Relaxed surfaces of Pd5S2 (C2/c)

Miller indices refer to the conventional cell with roughly a = 13.7 Å, b = 5.8 Å, c = 5.5 Å, beta = 97.5°. A slab's termination, or an adsorbate's site, needn't be the most stable one. Unless it was free, the lattice is the bulk crystal's, which may come from another functional.

A (100) slab (40 Pd and 16 S atoms), relaxed in r2SCAN with the first 28 atoms held:
56
Lattice="8.0041 0 0 0.4824 7.9895 0 0 0 27.6266" pbc="T T F"
Pd 4.062 1.068 10.882
Pd 1.052 2.001 10.882
Pd 8.306 5.062 10.882
Pd 5.296 5.996 10.882
S 2.297 0.249 12.235
S 1.976 3.714 12.235
S 6.54 4.244 12.235
S 6.219 7.709 12.235
Pd 6.646 1.932 12.486
Pd 4.277 3.469 12.486
Pd 2.885 5.927 12.486
Pd 0.516 7.464 12.486
Pd 4.321 0.826 13.813
Pd 1.278 1.728 13.813
Pd 0.561 4.821 13.813
Pd 5.521 5.723 13.813
Pd 6.957 0.622 15.141
Pd 5.566 3.08 15.141
Pd 3.196 4.617 15.141
Pd 1.805 7.075 15.141
S 3.302 2.306 15.392
S 7.867 2.835 15.392
S 7.546 6.3 15.392
S 4.106 6.829 15.392
Pd 4.547 0.553 16.744
Pd 1.537 1.487 16.744
Pd 0.786 4.548 16.744
Pd 5.78 5.482 16.744
S 0.631 5.481 6.962
Pd 0.934 7.589 7.803
Pd 2.731 5.647 7.866
Pd 0.812 3.736 8.47
Pd 6.955 5.788 8.537
Pd 2.485 1.474 8.557
S 4.779 1.588 8.635
Pd 4.71 7.367 8.573
S 0.128 1.618 8.713
S 4.771 4.995 8.711
Pd 6.742 0.221 10.029
Pd 5.924 3.194 10.021
Pd 3.04 4.115 10.11
Pd 2.283 7.177 10.165
Pd 3.798 3.367 17.462
Pd 3.042 6.429 17.516
Pd 6.862 2.333 17.598
Pd 8.162 7.35 17.605
S 5.471 0.937 18.913
S 1.311 5.549 18.915
S 0.82 0.966 18.992
Pd 3.114 1.081 19.07
Pd 1.372 3.177 19.054
Pd 7.131 4.756 19.09
Pd 5.27 6.808 19.157
Pd 5.147 2.955 19.824
Pd 3.351 4.897 19.761
S 5.451 5.063 20.665

A (100) slab with O added as an adsorbate (1 O, 40 Pd and 16 S atoms), relaxed in r2SCAN with the first 30 atoms held:
57
Lattice="8.0041 0 0 0.4824 7.9895 0 0 0 27.6266" pbc="T T F"
S 0.631 5.481 5.712
Pd 2.731 5.647 6.616
Pd 0.934 7.589 6.553
Pd 0.812 3.736 7.22
Pd 2.485 1.474 7.307
Pd 6.955 5.788 7.287
Pd 4.71 7.367 7.323
S 4.779 1.588 7.385
S 0.128 1.618 7.463
S 4.771 4.995 7.461
Pd 6.742 0.221 8.779
Pd 5.924 3.194 8.771
Pd 3.04 4.115 8.86
Pd 2.283 7.177 8.915
Pd 4.062 1.068 9.632
Pd 1.052 2.001 9.632
Pd 8.306 5.062 9.632
Pd 5.296 5.996 9.632
S 2.297 0.249 10.985
S 1.976 3.714 10.985
S 6.54 4.244 10.985
S 6.219 7.709 10.985
Pd 6.646 1.932 11.236
Pd 4.277 3.469 11.236
Pd 2.885 5.927 11.236
Pd 0.516 7.464 11.236
Pd 4.321 0.826 12.563
Pd 1.278 1.728 12.563
Pd 0.561 4.821 12.563
Pd 5.521 5.723 12.563
Pd 3.161 4.62 13.777
Pd 1.793 7.07 13.842
Pd 5.562 3.051 13.852
Pd 7.03 0.573 14.015
S 3.311 2.321 14.176
S 7.881 2.791 14.173
S 7.467 6.236 14.157
S 4.095 6.769 14.19
Pd 4.646 0.538 15.48
Pd 1.518 1.411 15.451
Pd 0.821 4.683 15.503
Pd 5.637 5.422 15.504
Pd 3.679 3.416 16.175
Pd 6.904 2.549 16.284
Pd 2.969 6.699 16.284
Pd 8.339 7.877 17.114
S 5.712 0.92 17.54
S 1.3 5.677 17.588
Pd 1.269 3.087 17.742
Pd 3.177 1.132 17.818
Pd 7.166 4.872 17.863
Pd 5.244 6.889 17.963
Pd 5.209 2.954 18.423
Pd 3.277 4.897 18.419
S 1.135 1.067 18.597
S 5.365 5.038 19.354
O 0.78 0.824 20

A (100) slab with O added as an adsorbate (1 O, 40 Pd and 16 S atoms), relaxed in r2SCAN with the first 30 atoms held:
57
Lattice="8.0041 0 0 0.4824 7.9895 0 0 0 27.6266" pbc="T T F"
S 0.631 5.481 5.712
Pd 2.731 5.647 6.616
Pd 0.934 7.589 6.553
Pd 0.812 3.736 7.22
Pd 2.485 1.474 7.307
Pd 6.955 5.788 7.287
Pd 4.71 7.367 7.323
S 4.779 1.588 7.385
S 0.128 1.618 7.463
S 4.771 4.995 7.461
Pd 6.742 0.221 8.779
Pd 5.924 3.194 8.771
Pd 3.04 4.115 8.86
Pd 2.283 7.177 8.915
Pd 4.062 1.068 9.632
Pd 1.052 2.001 9.632
Pd 8.306 5.062 9.632
Pd 5.296 5.996 9.632
S 2.297 0.249 10.985
S 1.976 3.714 10.985
S 6.54 4.244 10.985
S 6.219 7.709 10.985
Pd 6.646 1.932 11.236
Pd 4.277 3.469 11.236
Pd 2.885 5.927 11.236
Pd 0.516 7.464 11.236
Pd 4.321 0.826 12.563
Pd 1.278 1.728 12.563
Pd 0.561 4.821 12.563
Pd 5.521 5.723 12.563
Pd 3.182 4.652 13.827
Pd 6.977 0.603 13.936
Pd 5.585 3.054 13.891
Pd 1.839 7.133 13.86
S 3.265 2.362 14.083
S 7.863 2.822 14.18
S 7.609 6.293 14.22
S 4.151 6.772 14.152
Pd 4.538 0.574 15.433
Pd 1.574 1.559 15.54
Pd 0.783 4.555 15.528
Pd 5.796 5.431 15.476
Pd 3.918 3.345 16.234
Pd 3.173 6.339 16.223
Pd 6.84 2.358 16.417
Pd 8.242 7.333 16.392
S 4.907 1.62 17.542
S 1.437 5.568 17.61
S 0.549 1.16 17.708
Pd 5.634 7.195 17.728
Pd 2.81 0.677 17.901
Pd 1.638 3.266 17.871
Pd 7.197 4.808 17.907
Pd 4.991 3.464 18.757
Pd 3.291 5.723 18.817
S 6.271 6.029 19.512
O 5.012 5.182 20.02

A (100) slab (40 Pd and 16 S atoms), relaxed in HSE06+D4 with the first 30 atoms held:
56
Lattice="8.0041 0 0 0.4824 7.9895 0 0 0 27.6266" pbc="T T F"
S 0.631 5.481 5.712
Pd 2.731 5.647 6.616
Pd 0.934 7.589 6.553
Pd 0.812 3.736 7.22
Pd 2.485 1.474 7.307
Pd 6.955 5.788 7.287
Pd 4.71 7.367 7.323
S 4.779 1.588 7.385
S 0.128 1.618 7.463
S 4.771 4.995 7.461
Pd 6.742 0.221 8.779
Pd 5.924 3.194 8.771
Pd 3.04 4.115 8.86
Pd 2.283 7.177 8.915
Pd 4.062 1.068 9.632
Pd 1.052 2.001 9.632
Pd 8.306 5.062 9.632
Pd 5.296 5.996 9.632
S 2.297 0.249 10.985
S 1.976 3.714 10.985
S 6.54 4.244 10.985
S 6.219 7.709 10.985
Pd 6.646 1.932 11.236
Pd 4.277 3.469 11.236
Pd 2.885 5.927 11.236
Pd 0.516 7.464 11.236
Pd 4.321 0.826 12.563
Pd 1.278 1.728 12.563
Pd 0.561 4.821 12.563
Pd 5.521 5.723 12.563
Pd 3.214 4.545 13.725
Pd 1.93 7.062 13.705
Pd 7.013 0.473 13.762
Pd 5.678 2.988 13.779
S 3.41 2.323 14.091
S 7.908 2.728 14.134
S 4.133 6.67 14.126
S 7.634 6.223 14.176
Pd 4.717 0.355 15.332
Pd 1.692 1.371 15.294
Pd 0.829 4.492 15.341
Pd 5.778 5.386 15.303
Pd 3.903 3.251 16.066
Pd 3.056 6.255 16.124
Pd 6.995 2.119 16.194
Pd 8.34 7.259 16.183
S 5.548 0.784 17.468
S 0.948 0.848 17.556
Pd 3.214 0.961 17.613
Pd 1.436 3.05 17.603
Pd 7.206 4.64 17.625
S 1.395 5.404 17.578
Pd 5.316 6.686 17.752
Pd 5.289 2.791 18.396
Pd 3.436 4.718 18.366
S 5.536 4.903 19.157
